Relaxed structures: P42/mnm FeF2(001) on Fm-3m SrSe(100)

1 cell of FeF2(001) on 1 of SrSe(100), with [010] along [011]; the film is strained by −4.3% and −4.3% in the plane and +5.1% along its normal. The learned potential PET-MAD placed the film on the substrate, for up to three pairs of terminations. DFT then relaxed up to 6 Å on each side of the interface, with the rest of the substrate held and the rest of the film rigid, and the same atoms of each slab alone.

The interface (28 F, 14 Fe, 6 Se and 6 Sr atoms), relaxed in r2SCAN+rVV10:
54
Lattice="4.4203 0 0 0 4.4203 0 0 0 53.76" pbc="T T F"
Se 0.001 0.004 6.777
Sr 2.212 2.214 6.859
Sr 0.005 0.005 9.896
Se 2.211 2.214 9.922
Se 0 0 13.032
Sr 2.21 2.21 13.032
Sr 0 0 16.158
Se 2.21 2.21 16.158
Sr 2.212 2.216 19.21
Se 0.002 0.006 19.283
Se 2.213 2.223 22.224
Sr 0.004 0.014 22.517
F 3.672 0.973 24.697
Fe 2.223 2.234 24.675
F 0.786 3.509 24.698
Fe 0.017 0.03 26.405
F 1.457 1.312 26.403
F 3 3.168 26.397
F 3.641 0.946 28.132
Fe 2.23 2.243 28.138
F 0.818 3.54 28.132
Fe 0.019 0.033 29.867
F 1.388 1.357 29.866
F 3.069 3.129 29.866
F 3.552 0.872 31.616
Fe 2.227 2.242 31.616
F 0.906 3.616 31.618
Fe 0.019 0.033 33.369
F 1.388 1.357 33.368
F 3.069 3.129 33.368
F 3.552 0.872 35.118
Fe 2.227 2.242 35.118
F 0.906 3.616 35.12
Fe 0.019 0.033 36.871
F 1.388 1.357 36.87
F 3.069 3.129 36.87
F 3.552 0.872 38.62
Fe 2.227 2.242 38.62
F 0.906 3.616 38.622
Fe 0.019 0.033 40.372
F 1.388 1.357 40.372
F 3.069 3.129 40.372
F 3.552 0.872 42.122
Fe 2.227 2.242 42.122
F 0.906 3.616 42.123
Fe 0.016 0.034 43.729
F 1.344 1.415 43.799
F 3.113 3.069 43.799
F 3.533 0.881 45.374
F 0.926 3.602 45.373
Fe 2.228 2.24 45.559
Fe 0.021 0.03 46.932
F 1.287 1.335 47.164
F 3.169 3.154 47.161

The strained slab of P42/mnm FeF2(001) alone (28 F and 14 Fe atoms), relaxed in r2SCAN+rVV10:
42
Lattice="4.4203 0 0 0 4.4203 0 0 0 35.84" pbc="T T F"
F 3.544 0.968 6.59
F 0.915 3.525 6.59
Fe 2.231 2.247 6.76
Fe 0.021 0.036 8.267
F 1.395 1.349 8.405
F 3.067 3.143 8.405
F 3.617 0.921 10.055
Fe 2.23 2.246 10.105
F 0.847 3.574 10.055
Fe 0.02 0.035 11.793
F 1.389 1.359 11.792
F 3.069 3.132 11.792
F 3.552 0.874 13.542
Fe 2.228 2.245 13.542
F 0.907 3.618 13.544
Fe 0.02 0.035 15.294
F 1.389 1.359 15.294
F 3.069 3.132 15.294
F 3.552 0.874 17.044
Fe 2.228 2.245 17.044
F 0.907 3.618 17.046
Fe 0.02 0.035 18.796
F 1.389 1.359 18.796
F 3.069 3.132 18.796
F 3.552 0.874 20.546
Fe 2.228 2.245 20.546
F 0.907 3.618 20.547
Fe 0.02 0.035 22.298
F 1.389 1.359 22.297
F 3.069 3.132 22.297
F 3.552 0.874 24.047
Fe 2.228 2.245 24.047
F 0.907 3.618 24.049
Fe 0.016 0.036 25.655
F 1.344 1.417 25.725
F 3.113 3.071 25.724
F 3.534 0.883 27.299
F 0.926 3.605 27.298
Fe 2.228 2.242 27.484
Fe 0.022 0.033 28.858
F 1.288 1.337 29.09
F 3.169 3.156 29.087
